Relaxed structures from a DFT study of H2 adsorbed on fluorinated β-Ga2O3(010), with 2.9 terminal F and 8.7 bridging F per nm²

They can include metastable forms and reference structures, such as a clean host or a free molecule. Learned potentials proposed many of the starting structures, and made any amorphous part.

A slab (F32Ga48H2O56), relaxed in r2SCAN+rVV10 with the first 48 atoms held:
138
Lattice="11.595 0 0 -2.9132 11.8541 0 0 0 27" pbc="T T F"
F 0.421 1.846 5.002
F 6.207 1.847 5.006
F 2.45 10.017 5.001
F 8.243 10.016 5
F 1.438 5.93 5.186
F 7.235 5.929 5.186
F 4.337 5.929 5.371
F 10.134 5.93 5.371
Ga 0.072 5.023 6.224
Ga 5.868 5.022 6.224
Ga 2.802 6.839 6.224
Ga 8.6 6.838 6.224
F 1.545 0.019 6.572
F 7.342 0.02 6.572
Ga 1.179 1.976 6.566
Ga 6.975 1.976 6.567
O 1.456 3.825 6.609
F 4.438 3.794 6.647
O 7.253 3.825 6.608
F 10.237 3.793 6.646
O 1.418 8.035 6.608
O 7.216 8.034 6.609
F -1.565 8.067 6.646
F 4.232 8.066 6.645
Ga 1.692 9.885 6.566
Ga 7.489 9.884 6.566
F 1.327 11.842 6.574
F 7.125 11.844 6.573
O 0.003 5.939 7.832
O 2.871 5.923 7.832
O 5.801 5.938 7.832
O 8.669 5.922 7.832
O 2.711 2.022 7.922
O 8.508 2.022 7.923
Ga 2.882 4.02 7.894
Ga 8.68 4.019 7.893
Ga -0.009 7.841 7.893
Ga 5.79 7.84 7.894
O 0.161 9.838 7.921
O 5.959 9.839 7.92
Ga 4.268 1.071 8.055
Ga 10.066 1.071 8.054
O 0.104 1.823 8.086
O 5.9 1.823 8.087
O 2.77 10.037 8.085
O 8.567 10.038 8.085
Ga -1.396 10.79 8.053
Ga 4.402 10.79 8.053
Ga 5.765 4.849 9.321
Ga -0.033 4.85 9.322
Ga 2.906 7.012 9.321
Ga 8.707 7.01 9.323
O 4.16 3.97 9.373
O 9.957 3.97 9.373
O -1.284 7.893 9.374
O 4.513 7.89 9.373
O 1.539 3.849 9.47
O 7.336 3.846 9.471
O 1.336 8.016 9.471
O 7.133 8.01 9.469
O 4.265 0.067 9.598
O 10.064 0.06 9.588
Ga 1.343 1.857 9.562
Ga 7.136 1.856 9.563
Ga 1.531 10.009 9.564
Ga 7.33 10.002 9.56
O -1.392 11.8 9.586
O 4.408 11.798 9.587
Ga 2.989 4.076 10.887
Ga 8.785 4.074 10.89
O 0.065 5.876 10.86
O 5.863 5.868 10.864
O 2.809 5.99 10.863
O 8.606 5.986 10.863
Ga -0.111 7.791 10.892
Ga 5.686 7.781 10.89
O 2.792 2.085 10.987
O 8.59 2.084 10.982
O 0.084 9.782 10.986
O 5.881 9.772 10.982
Ga 10.162 1.081 11.129
O 0.171 1.963 11.079
O 5.969 1.957 11.085
O 2.698 9.911 11.084
O 8.501 9.893 11.077
Ga -1.491 10.777 11.127
Ga 4.31 10.777 11.128
Ga 4.363 1.077 11.155
O 4.223 4.113 12.369
O 10.023 4.113 12.366
Ga 0.056 4.87 12.394
Ga 5.859 4.857 12.397
Ga 2.811 7.007 12.393
Ga 8.612 6.994 12.398
O -1.352 7.745 12.367
O 4.449 7.743 12.365
O 1.611 3.917 12.525
O 7.416 3.908 12.532
O 7.055 7.944 12.531
O 1.255 7.953 12.527
O 1.458 0.009 12.618
O 7.271 0.005 12.619
Ga 1.448 1.911 12.559
Ga 7.249 1.907 12.56
Ga 7.225 9.943 12.557
Ga 1.428 9.962 12.572
O 7.216 11.845 12.618
O 4.33 0.013 12.668
F -0.109 2.14 13.807
O 2.86 2.12 13.849
F 5.705 2.139 13.811
O 8.676 2.105 13.842
O -0.002 9.748 13.844
F 2.991 9.7 13.791
O 5.805 9.743 13.846
F 8.779 9.714 13.806
Ga 3.121 3.97 13.868
Ga 8.946 3.953 13.883
F 0.09 5.944 13.88
F 2.779 5.923 13.876
F 5.887 5.937 13.881
F 8.583 5.913 13.88
Ga -0.273 7.903 13.883
Ga 5.526 7.897 13.883
Ga 10.061 0.907 14.226
Ga -1.39 10.943 14.223
Ga 4.424 10.938 14.225
Ga 4.257 0.943 14.288
F 11.588 0 15.079
F 2.936 11.815 15.085
F -0.054 11.843 15.27
F 5.801 11.85 15.265
F 3.858 4.112 15.454
F 9.689 4.089 15.456
F -1.024 7.767 15.452
F 4.773 7.76 15.45
H 4.358 2.221 16.057
H 4.602 1.536 16.285

A slab (F32Ga48H2O56), relaxed in r2SCAN+rVV10 with the first 48 atoms held:
138
Lattice="11.595 0 0 -2.9132 11.8541 0 0 0 27" pbc="T T F"
F 0.421 1.846 5.002
F 6.207 1.847 5.006
F 2.45 10.017 5.001
F 8.243 10.016 5
F 1.438 5.93 5.186
F 7.235 5.929 5.186
F 4.337 5.929 5.371
F 10.134 5.93 5.371
Ga 0.072 5.023 6.224
Ga 5.868 5.022 6.224
Ga 2.802 6.839 6.224
Ga 8.6 6.838 6.224
F 1.545 0.019 6.572
F 7.342 0.02 6.572
Ga 1.179 1.976 6.566
Ga 6.975 1.976 6.567
O 1.456 3.825 6.609
F 4.438 3.794 6.647
O 7.253 3.825 6.608
F 10.237 3.793 6.646
O 1.418 8.035 6.608
O 7.216 8.034 6.609
F -1.565 8.067 6.646
F 4.232 8.066 6.645
Ga 1.692 9.885 6.566
Ga 7.489 9.884 6.566
F 1.327 11.842 6.574
F 7.125 11.844 6.573
O 0.003 5.939 7.832
O 2.871 5.923 7.832
O 5.801 5.938 7.832
O 8.669 5.922 7.832
O 2.711 2.022 7.922
O 8.508 2.022 7.923
Ga 2.882 4.02 7.894
Ga 8.68 4.019 7.893
Ga -0.009 7.841 7.893
Ga 5.79 7.84 7.894
O 0.161 9.838 7.921
O 5.959 9.839 7.92
Ga 4.268 1.071 8.055
Ga 10.066 1.071 8.054
O 0.104 1.823 8.086
O 5.9 1.823 8.087
O 2.77 10.037 8.085
O 8.567 10.038 8.085
Ga -1.396 10.79 8.053
Ga 4.402 10.79 8.053
Ga -0.033 4.851 9.323
Ga 5.765 4.851 9.325
Ga 2.908 7.008 9.326
Ga 8.704 7.011 9.321
O 4.158 3.974 9.376
O 9.957 3.969 9.373
O -1.285 7.891 9.372
O 4.514 7.888 9.374
O 1.539 3.849 9.472
O 7.337 3.848 9.471
O 1.335 8.012 9.47
O 7.132 8.013 9.47
O 4.264 0.061 9.589
O 10.061 0.061 9.588
Ga 1.342 1.858 9.562
Ga 7.138 1.857 9.562
Ga 1.533 10.003 9.561
Ga 7.329 10.003 9.561
O -1.391 11.799 9.588
O 4.405 11.799 9.588
Ga 2.988 4.08 10.894
Ga 8.787 4.075 10.89
O 0.065 5.872 10.866
O 5.866 5.871 10.868
O 2.807 5.992 10.872
O 8.607 5.986 10.86
Ga -0.112 7.784 10.888
Ga 5.682 7.784 10.896
O 2.791 2.087 10.985
O 8.588 2.085 10.985
O 0.083 9.776 10.984
O 5.879 9.777 10.984
Ga 4.362 1.083 11.131
Ga 10.16 1.081 11.131
O 0.171 1.96 11.081
O 5.968 1.96 11.081
O 2.702 9.898 11.079
O 8.499 9.9 11.079
Ga -1.491 10.778 11.13
Ga 4.306 10.778 11.13
O 4.226 4.115 12.371
O 10.025 4.11 12.367
Ga 0.061 4.865 12.402
Ga 5.857 4.868 12.407
Ga 2.819 7.003 12.41
Ga 8.609 7.001 12.39
O 4.453 7.745 12.372
O -1.355 7.753 12.357
O 1.613 3.908 12.536
O 7.411 3.91 12.538
O 1.256 7.95 12.535
O 7.054 7.951 12.527
O 1.46 0.011 12.623
O 7.258 0.01 12.624
Ga 1.447 1.913 12.561
Ga 7.244 1.912 12.562
Ga 1.423 9.946 12.559
Ga 7.219 9.944 12.559
O 1.41 11.849 12.623
O 7.209 11.846 12.623
F -0.112 2.135 13.812
O 2.873 2.107 13.847
F 5.687 2.137 13.81
O 8.672 2.106 13.845
F 2.975 9.727 13.8
F 8.78 9.72 13.805
Ga 3.148 3.955 13.887
Ga 8.944 3.954 13.882
F 2.768 5.905 13.88
F 5.886 5.949 13.893
F 8.585 5.914 13.868
F 0.079 5.952 13.883
Ga -0.286 7.906 13.879
Ga 5.529 7.902 13.903
O -0.001 9.751 13.851
O 5.798 9.75 13.853
Ga 4.257 0.91 14.23
Ga 10.053 0.907 14.23
Ga -1.387 10.948 14.23
Ga 4.408 10.943 14.229
F 5.79 0.001 15.084
F 8.674 11.852 15.085
F 2.891 0.003 15.269
F 8.687 0.001 15.269
F 3.915 4.088 15.448
F -1.113 7.778 15.413
F 4.589 7.787 15.377
F 9.685 4.098 15.455
H 7.627 7.79 15.455
H 6.989 7.762 15.848
